Relaxed surfaces of SrTiF6 (Fm-3m)

Miller indices refer to the conventional cell with roughly a = 8.7 Å. A slab's termination, or an adsorbate's site, needn't be the most stable one. Unless it was free, the lattice is the bulk crystal's, which may come from another functional.

A (100) slab (18 F, 3 Sr and 3 Ti atoms), relaxed in r2SCAN:
24
Lattice="6.0628 0 0 0 6.0628 0 0 0 27.7164" pbc="T T F"
F 0 0 7.729
Ti 0 0 9.515
F 1.339 1.339 9.56
F 4.724 1.339 9.56
F 1.339 4.724 9.56
F 4.724 4.724 9.56
Sr 3.031 3.031 9.653
F 0 0 11.429
F 3.031 3.031 11.986
Sr 0 0 13.858
F 1.712 1.712 13.858
F 4.351 1.712 13.858
Ti 3.031 3.031 13.858
F 1.712 4.351 13.858
F 4.351 4.351 13.858
F 3.031 3.031 15.73
F 0 0 16.287
Sr 3.031 3.031 18.063
Ti 0 0 18.201
F 1.339 1.339 18.156
F 4.724 1.339 18.156
F 1.339 4.724 18.156
F 4.724 4.724 18.156
F 0 0 19.987
